Relaxed structures: Ca3Cu2O5

The amount of F in Ca3Cu2O5 was varied, by putting it in place of one O atom (site 3 of 3) in cells of 20 and 10 atoms. In each cell the atoms and the lattice relaxed.

Ca3Cu2O5 (Immm), relaxed in HSE06 (our DFT code):
{"group": "Immm", "cell": {"a": 3.224, "b": 3.811, "c": 19.815}, "sites": [["Ca", "2a", 0, 0, 0], ["Ca", "4i", 0, 0, 0.1881], ["Cu", "4i", 0, 0, 0.4026], ["O", "2c", 0, 0, 0.5], ["O", "4i", 0, 0, 0.3048], ["O", "4j", 0, 0.5, 0.4037]]}

Ca3Cu2O5 (Immm), relaxed in LDA (CP2K):
{"group": "Immm", "cell": {"a": 3.172, "b": 3.762, "c": 19.555}, "sites": [["Ca", "2a", 0, 0, 0], ["Ca", "4i", 0, 0, 0.1879], ["Cu", "4i", 0, 0, 0.4023], ["O", "2c", 0, 0, 0.5], ["O", "4i", 0, 0, 0.3042], ["O", "4j", 0, 0.5, 0.4036]]}

F substituting for O (site 3 of 3) in Ca3Cu2O5 (Immm), 10% F, relaxed in r2SCAN (our DFT code):
20
Lattice="-3.2038 -3.8545 0 -3.2035 3.8542 0 -1.6017 1.9271 -9.944" pbc="T T T"
O -6.408 0.035 -9.928
O -6.406 3.819 -9.928
Cu -3.201 0.067 -8
F -6.407 1.927 -8.041
O -3.204 1.927 -8.033
Cu -3.206 3.787 -8
O -3.203 -0.056 -6.054
O -6.408 0.055 -6.054
Ca -4.787 1.925 -6.147
Ca -1.62 1.929 -6.147
O -4.793 1.928 -3.899
O -1.614 1.926 -3.899
Ca -6.411 0.011 -3.723
Ca -3.2 -0.012 -3.723
Cu -4.815 -1.915 -1.942
O -4.805 0 -1.922
O -1.602 0 -1.89
Cu -4.796 1.915 -1.942
Ca -3.175 -0.003 -0.085
Ca -0.029 0.003 -0.085

F substituting for O (site 3 of 3) in Ca3Cu2O5 (Immm), 10% F, relaxed in PBEsol (our DFT code):
20
Lattice="-3.1899 -3.8457 0 -3.1893 3.8452 0 -1.5947 1.9226 -9.8725" pbc="T T T"
O -6.38 0.034 -9.856
O -6.378 3.811 -9.856
F -6.379 1.922 -7.982
O -3.189 1.923 -7.972
Cu -3.186 0.068 -7.938
Cu -3.193 3.777 -7.938
Ca -4.766 1.92 -6.104
Ca -1.613 1.925 -6.104
O -3.189 -0.056 -6.005
O -6.38 0.056 -6.005
O -4.772 1.924 -3.875
O -1.607 1.921 -3.875
Ca -6.382 0.011 -3.695
Ca -3.186 -0.012 -3.695
O -4.784 0 -1.909
O -1.595 0 -1.879
Cu -4.774 1.912 -1.931
Cu -1.605 1.933 -1.931
Ca -3.161 -0.003 -0.087
Ca -0.029 0.003 -0.087

F substituting for O (site 3 of 3) in Ca3Cu2O5 (Immm), 10% F, relaxed in HSE06 (our DFT code):
20
Lattice="-3.2158 -3.8592 0 -3.2153 3.8588 0 -1.6076 1.9294 -9.9851" pbc="T T T"
F -6.431 1.929 -8.089
O -3.215 1.929 -8.073
Cu -3.212 0.068 -8.031
Cu -3.219 3.791 -8.031
Ca -4.804 1.926 -6.161
Ca -1.626 1.933 -6.161
O -3.214 -0.061 -6.065
O -6.433 0.06 -6.065
O -4.81 1.923 -3.908
O -1.621 1.935 -3.908
Ca -6.435 0.012 -3.744
Ca -3.211 -0.013 -3.744
Cu -4.832 -1.915 -1.951
Cu -4.814 1.914 -1.951
O -4.823 0 -1.925
O -1.608 0 -1.9
Ca -3.181 -0.003 -0.086
Ca -0.035 0.003 -0.086
O -4.824 -1.903 -0.001
O -4.822 1.902 -0.001

F substituting for O (site 3 of 3) in Ca3Cu2O5 (Immm), 10% F, relaxed in LDA (CP2K):
20
Lattice="-3.1628 -3.814 0 -3.1622 3.8136 0 -1.5811 1.9068 -9.8145" pbc="T T T"
O -6.327 0.035 -9.799
O -6.323 3.778 -9.799
Cu -3.158 0.063 -7.891
F -6.325 1.906 -7.939
O -3.162 1.907 -7.928
Cu -3.167 3.75 -7.891
Ca -4.725 1.904 -6.072
Ca -1.599 1.909 -6.072
O -3.162 -0.055 -5.966
O -6.326 0.055 -5.966
O -4.732 1.908 -3.855
O -1.593 1.906 -3.855
Ca -6.328 0.012 -3.674
Ca -3.159 -0.013 -3.674
O -4.744 0 -1.897
O -1.581 0 -1.867
Cu -4.732 1.896 -1.919
Cu -1.593 1.917 -1.919
Ca -3.136 -0.004 -0.08
Ca -0.027 0.004 -0.08

F substituting for O (site 3 of 3) in Ca3Cu2O5 (Immm), 20% F, relaxed in r2SCAN (our DFT code):
10
Lattice="-3.2903 0 -0.002 0 -3.6916 0 -1.6392 -1.8458 10.3416" pbc="T T T"
O -1.838 -1.841 0.075
F -3.557 -3.687 1.933
Cu -1.823 -1.841 2.032
O -1.824 -1.841 4.03
Ca -3.452 -3.687 4.08
O -3.466 -3.687 6.336
Ca -1.819 -1.841 6.491
O -3.464 -1.841 8.337
Cu -3.469 -3.687 8.354
Ca -1.82 -1.841 10.127

F substituting for O (site 3 of 3) in Ca3Cu2O5 (Immm), 20% F, relaxed in PBEsol (our DFT code):
10
Lattice="-3.2791 0 -0.0049 0 -3.6995 0 -1.6244 -1.8497 10.2091" pbc="T T T"
O -1.843 -1.845 0.069
F -0.449 -3.695 1.909
Cu -1.804 -1.845 2.013
Ca -3.376 -3.695 4.018
O -1.804 -1.845 3.987
O -3.425 -3.695 6.253
Ca -1.78 -1.845 6.406
Cu -3.435 -3.695 8.245
O -3.418 -1.845 8.224
Ca -1.782 -1.845 9.996

F substituting for O (site 3 of 3) in Ca3Cu2O5 (Immm), 20% F, relaxed in LDA (CP2K):
10
Lattice="-3.2443 0 -0.0094 0 -3.6842 0 -1.593 -1.8421 10.11" pbc="T T T"
O -1.825 -1.837 0.065
F -0.612 -3.68 1.898
Cu -1.78 -1.837 1.994
Ca -3.286 -3.68 3.963
O -1.757 -1.837 3.955
O -3.354 -3.68 6.179
Ca -1.728 -1.837 6.34
O -3.351 -1.837 8.144
Cu -3.374 -3.68 8.158
Ca -1.732 -1.837 9.907
